Relaxed point defects in Sn4W4O17 (P1)

Each is one defect in a periodic cell, named by the atoms that it adds and removes. Nearby atoms may have rearranged, and its site needn't be the most stable one. Unless it was free, the lattice is the bulk crystal's, which may come from another functional.

One O vacancy (O67Sn16W16), relaxed in r2SCAN+U:
99
Lattice="-11.178 0.3458 -0.0016 -16.7657 0.4233 9.9828 -0.3617 12.0694 -0.111" pbc="T T T"
O -0.766 3.653 0.049
O -2.197 8.412 0.037
O -10.569 8.69 0.031
O -7.737 8.706 0.018
O -6.322 3.856 0.093
O -4.928 8.567 0.064
O -2.45 1.467 0.427
O -7.932 1.663 0.42
O -11.816 10.949 0.545
Sn -4.133 0.136 0.563
O -6.077 10.893 0.609
Sn -10.139 12.333 0.911
W -7.616 3.255 1.208
W -13.228 3.452 1.196
W -12.148 9.292 1.237
W -6.54 9.201 1.274
Sn -4.281 6.106 1.414
Sn -9.81 6.205 1.422
O -13.569 5.182 1.949
O -7.991 5.027 2
O -6.292 7.469 1.996
O -11.856 7.606 2.052
O -14.991 3.074 2.346
O -15.225 12.454 2.324
O -9.369 2.802 2.354
O -12.169 2.852 2.53
O -10.514 9.817 2.511
O -7.72 9.792 2.524
O -13.334 9.943 2.532
O -6.56 2.688 2.587
O -4.939 9.556 2.603
O -10.776 5.066 2.996
O -16.384 5.3 3.017
O -9.069 7.541 3.031
O -14.667 7.664 3.049
Sn -13.315 12.24 2.998
Sn -7.079 6.194 3.557
Sn -12.598 6.297 3.556
W -10.426 3.311 3.71
W -16.042 3.567 3.689
W -9.346 9.233 3.721
W -14.908 9.343 3.764
Sn -7.22 12.204 3.798
O -10.638 1.628 4.53
O -9.052 11.054 4.468
O -14.53 11.162 4.5
O -16.287 1.833 4.58
O -9.146 3.863 4.837
O -14.768 4.083 4.855
O -10.502 8.789 5.032
O -13.288 8.868 5.011
O -18.878 9.14 4.974
O -11.952 3.905 5.05
O -17.567 4.097 5.061
O -16.083 8.968 5.098
O -13.619 1.778 5.401
O -19.146 1.856 5.406
O -17.336 11.386 5.522
Sn -9.726 0.299 5.734
Sn -15.226 0.459 5.671
O -11.685 11.083 5.713
W -13.242 3.401 6.206
W -18.828 3.582 6.228
W -12.108 9.346 6.287
W -17.674 9.464 6.265
Sn -15.383 6.313 6.418
Sn -21.085 6.591 6.401
O -13.56 5.166 6.939
O -17.564 7.791 6.948
O -19.161 5.288 6.958
O -23.025 7.952 6.983
O -14.987 3.019 7.321
O -20.622 3.158 7.285
O -15.145 12.406 7.408
O -20.676 12.58 7.443
O -13.312 9.917 7.542
O -18.867 10.115 7.528
O -17.772 2.988 7.55
O -23.378 3.173 7.56
O -16.127 9.896 7.553
O -21.697 10.056 7.593
O -16.386 5.257 7.981
O -21.98 5.427 7.975
O -14.63 7.639 7.997
O -20.25 7.81 7.968
Sn -18.756 12.349 8.155
Sn -24.498 12.6 8.281
Sn -18.167 6.366 8.566
Sn -23.824 6.673 8.556
W -15.997 3.43 8.745
W -21.619 3.673 8.694
W -20.518 9.445 8.766
W -26.136 9.654 8.776
O -16.192 1.825 9.531
O -21.837 2.017 9.542
O -20.105 11.218 9.551
O -25.806 11.372 9.569
O -20.295 4.221 9.78
O -25.879 4.392 9.849
